Relaxed structures: F-43m GaN(100) on F-43m ZnTe(100)

4 cells of GaN(100) on 2 of ZnTe(100), with [01-1] along [001]; the film is strained by −4.3% and −4.3% in the plane and +4.4% along its normal. The learned potential PET-MAD placed the film on the substrate, for up to three pairs of terminations. DFT then relaxed up to 6 Å on each side of the interface, with the rest of the substrate held and the rest of the film rigid, and the same atoms of each slab alone.

The interface (36 Ga, 36 N, 12 Te and 12 Zn atoms), relaxed in r2SCAN+rVV10:
96
Lattice="4.303 4.303 0 -4.303 4.303 0 0 0 51.2" pbc="T T F"
Zn -0.003 0.005 6.653
Te 0.002 2.439 6.701
Te 0.004 6.177 6.697
Zn -2.15 2.154 8.292
Zn -2.147 6.455 8.29
Te -2.165 4.304 9.828
Te 2.165 4.303 9.827
Zn 0 0 11.352
Zn 0 4.303 11.352
Te 0 2.151 12.874
Te 0 6.455 12.874
Zn -2.151 2.151 14.395
Zn 2.151 2.151 14.395
Te -2.151 4.303 15.916
Te 2.151 4.303 15.916
Zn 0 0 17.438
Zn 0 4.303 17.438
Te 0.058 6.452 18.93
Te 0.034 2.153 18.974
Zn -2.11 2.207 20.498
Zn -2.032 6.397 20.471
Te -2.602 4.33 21.94
Te 1.901 4.25 21.948
Zn 1.025 2.969 24.075
Ga -1.44 4.766 24.151
Ga 3.132 4.928 24.234
N -2.259 6.088 25.146
N 2.067 6.125 25.103
N 0.002 8.19 25.142
N -0.159 3.953 25.173
Ga -1.21 2.818 26.349
Ga 0.988 5.073 26.282
Ga -1.122 7.177 26.3
Ga -3.36 4.996 26.352
N -0.092 1.797 27.519
N -2.248 3.942 27.504
N 2.044 3.938 27.459
N -0.09 6.095 27.49
Ga 0.988 2.876 28.662
Ga -1.167 5.018 28.663
Ga 3.118 5.008 28.657
Ga 0.978 7.172 28.674
N -0.094 3.944 29.835
N -2.244 6.095 29.831
N 2.054 6.092 29.832
N -0.102 8.247 29.832
Ga -1.172 2.867 31.004
Ga -3.324 5.019 31.004
Ga 0.979 5.019 31.004
Ga -1.172 7.17 31.004
N -0.097 1.792 32.178
N -2.248 3.943 32.178
N 2.055 3.943 32.178
N -0.097 6.094 32.178
Ga 0.979 2.867 33.352
Ga -1.172 5.019 33.352
Ga 3.131 5.019 33.352
Ga 0.979 7.17 33.352
N -0.097 3.943 34.526
N -2.248 6.094 34.526
N 2.055 6.094 34.526
N -0.097 8.246 34.526
Ga -1.172 2.867 35.7
Ga -3.324 5.019 35.7
Ga 0.979 5.019 35.7
Ga -1.172 7.17 35.7
N -0.097 1.792 36.874
N -2.248 3.943 36.874
N 2.055 3.943 36.874
N -0.097 6.094 36.874
Ga 0.979 2.867 38.048
Ga -1.172 5.019 38.048
Ga 3.131 5.019 38.048
Ga 0.979 7.17 38.048
N -0.097 3.943 39.222
N -2.248 6.094 39.222
N 2.055 6.094 39.222
N -0.097 8.246 39.222
Ga -1.173 2.868 40.391
Ga -3.324 5.019 40.391
Ga 0.979 5.019 40.391
Ga -1.173 7.171 40.391
N -0.098 1.793 41.559
N -2.248 3.942 41.56
N 2.055 3.942 41.56
N -0.098 6.096 41.559
Ga 0.977 2.866 42.735
Ga -1.173 5.019 42.735
Ga 3.13 5.019 42.735
Ga 0.977 7.169 42.735
N -0.185 3.856 43.925
N -2.163 6.179 43.925
N 2.14 6.179 43.925
N -0.185 8.159 43.925
Ga -3.323 5.015 44.556
Ga 0.98 5.015 44.556

The strained slab of F-43m GaN(100) alone (36 Ga and 36 N atoms), relaxed in r2SCAN+rVV10:
72
Lattice="4.303 4.303 0 -4.303 4.303 0 0 0 33.6" pbc="T T F"
Ga -1.176 5.017 6.765
Ga 3.127 5.017 6.765
N -0.01 3.851 7.399
N -2.341 6.182 7.398
N 1.962 6.182 7.398
N -0.01 8.154 7.399
Ga -1.176 2.865 8.584
Ga -3.327 5.017 8.584
Ga 0.976 5.017 8.584
Ga -1.176 7.168 8.584
N -0.099 1.792 9.767
N -2.255 3.939 9.767
N 2.048 3.939 9.767
N -0.099 6.095 9.767
Ga 0.974 2.866 10.936
Ga -1.177 5.017 10.934
Ga 3.126 5.017 10.934
Ga 0.974 7.169 10.936
N -0.102 3.942 12.106
N -2.253 6.093 12.106
N 2.05 6.093 12.106
N -0.102 8.245 12.106
Ga -1.179 2.866 13.275
Ga -3.33 5.018 13.275
Ga 0.973 5.018 13.275
Ga -1.179 7.169 13.275
N -0.103 1.79 14.449
N -2.255 3.942 14.449
N 2.048 3.942 14.449
N -0.103 6.093 14.449
Ga 0.973 2.866 15.623
Ga -1.179 5.018 15.623
Ga 3.124 5.018 15.623
Ga 0.973 7.169 15.623
N -0.103 3.942 16.797
N -2.255 6.093 16.797
N 2.048 6.093 16.797
N -0.103 8.245 16.797
Ga -1.179 2.866 17.971
Ga -3.33 5.018 17.971
Ga 0.973 5.018 17.971
Ga -1.179 7.169 17.971
N -0.103 1.79 19.145
N -2.255 3.942 19.145
N 2.048 3.942 19.145
N -0.103 6.093 19.145
Ga 0.973 2.866 20.32
Ga -1.179 5.018 20.32
Ga 3.124 5.018 20.32
Ga 0.973 7.169 20.32
N -0.103 3.942 21.494
N -2.255 6.093 21.494
N 2.048 6.093 21.494
N -0.103 8.245 21.494
Ga -1.179 2.867 22.663
Ga -3.33 5.018 22.662
Ga 0.973 5.018 22.662
Ga -1.179 7.17 22.663
N -0.105 1.792 23.83
N -2.255 3.941 23.831
N 2.049 3.941 23.831
N -0.105 6.095 23.83
Ga 0.971 2.865 25.007
Ga -1.18 5.018 25.007
Ga 3.123 5.018 25.007
Ga 0.971 7.168 25.007
N -0.191 3.855 26.196
N -2.17 6.178 26.196
N 2.133 6.178 26.196
N -0.191 8.158 26.196
Ga -3.329 5.014 26.828
Ga 0.974 5.014 26.828

The interface (36 Ga, 36 N, 12 Te and 12 Zn atoms), relaxed in r2SCAN+rVV10:
96
Lattice="4.303 4.303 0 -4.303 4.303 0 0 0 53.76" pbc="T T F"
Te 0.006 6.438 7.037
Zn -1.569 6.461 8.963
Zn 1.576 6.464 8.969
Te -2.152 4.312 10.359
Te 2.153 4.307 10.357
Zn 0 0.021 11.898
Zn 0.001 4.281 11.895
Te 0 2.151 13.409
Te 0 6.455 13.409
Zn -2.151 2.151 14.931
Zn 2.151 2.151 14.931
Te -2.151 4.303 16.452
Te 2.151 4.303 16.452
Zn 0 0 17.973
Zn 0 4.303 17.973
Te 0 2.151 19.495
Te 0 6.455 19.495
Zn -2.134 2.174 21.029
Zn -2.165 6.369 20.983
Te 2.161 4.24 22.409
Te -2.161 4.304 22.67
Zn 0.107 4.649 24.072
Zn -0.102 8.164 24.053
Te -1.145 2.76 26.09
Ga 1.092 5.233 26.148
Ga -0.781 7.568 26.258
N -2.126 3.975 27.329
N 2.114 4.029 27.293
N 0.008 1.753 27.359
N -0.006 6.234 27.366
Ga 1.073 2.887 28.455
Ga -1.077 5.082 28.464
Ga 1.107 7.263 28.548
Ga 3.203 5.072 28.55
N 0.013 3.997 29.648
N -2.154 6.14 29.654
N 2.139 6.148 29.712
N -0.008 8.306 29.695
Ga -1.063 2.933 30.841
Ga -1.083 7.21 30.846
Ga -3.226 5.082 30.852
Ga 1.065 5.058 30.852
N -0.002 1.849 32.019
N -2.151 3.997 32.014
N 2.152 3.988 32.018
N -0.004 6.143 32.02
Ga 1.074 2.918 33.189
Ga -1.077 5.07 33.189
Ga 3.226 5.07 33.189
Ga 1.074 7.221 33.189
N -0.001 3.994 34.363
N -2.153 6.146 34.363
N 2.15 6.146 34.363
N -0.001 8.297 34.363
Ga -1.077 2.918 35.537
Ga -3.229 5.07 35.537
Ga 1.074 5.07 35.537
Ga -1.077 7.221 35.537
N -0.001 1.843 36.711
N -2.153 3.994 36.711
N 2.15 3.994 36.711
N -0.001 6.146 36.711
Ga 1.074 2.918 37.885
Ga -1.077 5.07 37.885
Ga 3.226 5.07 37.885
Ga 1.074 7.221 37.885
N -0.001 3.994 39.059
N -2.153 6.146 39.059
N 2.15 6.146 39.059
N -0.001 8.297 39.059
Ga -1.077 2.918 40.233
Ga -3.229 5.07 40.233
Ga 1.074 5.07 40.233
Ga -1.077 7.221 40.233
N -0.001 1.843 41.407
N -2.153 3.994 41.407
N 2.15 3.994 41.407
N -0.001 6.146 41.407
Ga 1.074 2.919 42.576
Ga -1.077 5.07 42.575
Ga 3.226 5.07 42.575
Ga 1.074 7.222 42.576
N -0.001 3.993 43.745
N -2.155 6.147 43.744
N 2.148 6.147 43.744
N -0.001 8.296 43.745
Ga -1.079 2.917 44.92
Ga -3.229 5.07 44.92
Ga 1.074 5.07 44.92
Ga -1.079 7.221 44.92
N 0.083 1.928 46.109
N -2.241 3.907 46.109
N 2.062 3.907 46.109
N 0.084 6.231 46.109
Ga -1.076 5.066 46.741
Ga 3.227 5.066 46.741

The interface (36 Ga, 36 N, 12 Te and 12 Zn atoms), relaxed in r2SCAN+rVV10:
96
Lattice="4.303 4.303 0 -4.303 4.303 0 0 0 53.76" pbc="T T F"
Te 0.006 6.438 6.909
Zn -1.569 6.461 8.835
Zn 1.576 6.464 8.84
Te -2.152 4.312 10.231
Te 2.153 4.307 10.229
Zn 0 0.021 11.77
Zn 0.001 4.281 11.767
Te 0 2.151 13.281
Te 0 6.455 13.281
Zn -2.151 2.151 14.803
Zn 2.151 2.151 14.803
Te -2.151 4.303 16.324
Te 2.151 4.303 16.324
Zn 0 0 17.845
Zn 0 4.303 17.845
Te 0 2.151 19.366
Te 0 6.455 19.366
Zn 2.169 6.432 20.834
Zn 2.149 2.185 20.935
Te -2.289 4.242 22.366
Te 2.037 4.395 22.453
Zn -0.265 4.223 23.948
Zn 4.031 4.145 24.108
Te 1.358 2.026 24.97
N 0.077 3.525 25.74
N 0.135 7.594 25.714
Ga -1.269 2.311 26.798
Ga 1.251 4.8 26.81
Ga -3.357 4.497 26.91
Ga -1.024 6.808 26.916
N -0.04 1.381 28.039
N -2.156 3.542 28.033
N 2.129 3.53 28.035
N -0.017 5.656 28.038
Ga 1.047 2.453 29.186
Ga -1.083 4.593 29.204
Ga 3.202 4.606 29.223
Ga 1.052 6.764 29.215
N -0.017 3.52 30.379
N -2.17 5.68 30.368
N 2.122 5.684 30.379
N -0.021 7.834 30.385
Ga -1.096 2.454 31.549
Ga -3.243 4.611 31.546
Ga 1.05 4.601 31.549
Ga -1.101 6.753 31.546
N -0.022 1.377 32.717
N -2.174 3.529 32.717
N 2.129 3.529 32.717
N -0.022 5.68 32.717
Ga 1.054 2.453 33.891
Ga -1.098 4.605 33.891
Ga 3.205 4.605 33.891
Ga 1.054 6.756 33.891
N -0.022 3.529 35.065
N -2.174 5.68 35.065
N 2.129 5.68 35.065
N -0.022 7.832 35.065
Ga -1.098 2.453 36.239
Ga -3.249 4.605 36.239
Ga 1.054 4.605 36.239
Ga -1.098 6.756 36.239
N -0.022 1.377 37.413
N -2.174 3.529 37.413
N 2.129 3.529 37.413
N -0.022 5.68 37.413
Ga 1.054 2.453 38.588
Ga -1.098 4.605 38.588
Ga 3.205 4.605 38.588
Ga 1.054 6.756 38.588
N -0.022 3.529 39.762
N -2.174 5.68 39.762
N 2.129 5.68 39.762
N -0.022 7.832 39.762
Ga -1.098 2.453 40.936
Ga -3.249 4.605 40.936
Ga 1.054 4.605 40.936
Ga -1.098 6.756 40.936
N -0.026 1.373 42.107
N -2.171 3.532 42.113
N 2.132 3.532 42.113
N -0.026 5.676 42.107
Ga 1.046 2.447 43.265
Ga -1.092 4.612 43.283
Ga 3.211 4.612 43.283
Ga 1.046 6.75 43.265
N -0.022 3.513 44.456
N -2.189 5.683 44.456
N 2.114 5.683 44.456
N -0.022 7.816 44.456
Ga -1.263 2.587 45.631
Ga -3.112 4.437 45.627
Ga 1.191 4.437 45.627
Ga -1.263 6.89 45.631
N -2.037 3.666 46.857
N 2.266 3.666 46.857

The strained slab of F-43m GaN(100) alone (36 Ga and 36 N atoms), relaxed in r2SCAN+rVV10:
72
Lattice="4.303 4.303 0 -4.303 4.303 0 0 0 34.56" pbc="T T F"
N 0.418 2.726 6.77
N 3.453 3.992 6.771
Ga 0.49 0.831 7.532
Ga 1.559 4.065 7.539
Ga -1.01 2.887 7.939
Ga -0.684 6.865 7.936
N -2.368 3.851 8.772
N 0.28 5.507 8.77
N -0.299 1.536 9.15
N 2.27 3.27 9.151
Ga -1.073 4.707 10.065
Ga 1.137 6.8 10.066
Ga 0.998 2.414 10.225
Ga 3.148 4.568 10.225
N -0.067 3.587 11.309
N -2.161 5.662 11.338
N 2.093 5.711 11.338
N 0.018 7.805 11.309
Ga -1.11 2.478 12.49
Ga -3.247 4.595 12.497
Ga 1.027 4.625 12.497
Ga -1.091 6.762 12.491
N -0.028 1.389 13.664
N -2.18 3.54 13.664
N 2.123 3.54 13.664
N -0.029 5.692 13.664
Ga 1.047 2.465 14.838
Ga -1.104 4.616 14.838
Ga 3.199 4.616 14.838
Ga 1.047 6.768 14.838
N -0.028 3.54 16.012
N -2.18 5.692 16.012
N 2.123 5.692 16.012
N -0.029 7.843 16.012
Ga -1.104 2.465 17.187
Ga -3.256 4.616 17.187
Ga 1.047 4.616 17.187
Ga -1.104 6.768 17.187
N -0.028 1.389 18.361
N -2.18 3.54 18.361
N 2.123 3.54 18.361
N -0.029 5.692 18.361
Ga 1.047 2.465 19.535
Ga -1.104 4.616 19.535
Ga 3.199 4.616 19.535
Ga 1.047 6.768 19.535
N -0.028 3.54 20.709
N -2.18 5.692 20.709
N 2.123 5.692 20.709
N -0.029 7.843 20.709
Ga -1.104 2.465 21.883
Ga -3.256 4.616 21.883
Ga 1.047 4.616 21.883
Ga -1.104 6.768 21.883
N -0.032 1.385 23.054
N -2.178 3.543 23.06
N 2.125 3.543 23.06
N -0.032 5.688 23.054
Ga 1.04 2.458 24.212
Ga -1.098 4.623 24.23
Ga 3.205 4.623 24.23
Ga 1.04 6.761 24.212
N -0.029 3.524 25.403
N -2.195 5.694 25.403
N 2.108 5.694 25.403
N -0.029 7.827 25.403
Ga -1.269 2.599 26.579
Ga -3.119 4.449 26.574
Ga 1.184 4.449 26.574
Ga -1.269 6.902 26.579
N -2.043 3.677 27.804
N 2.26 3.677 27.804
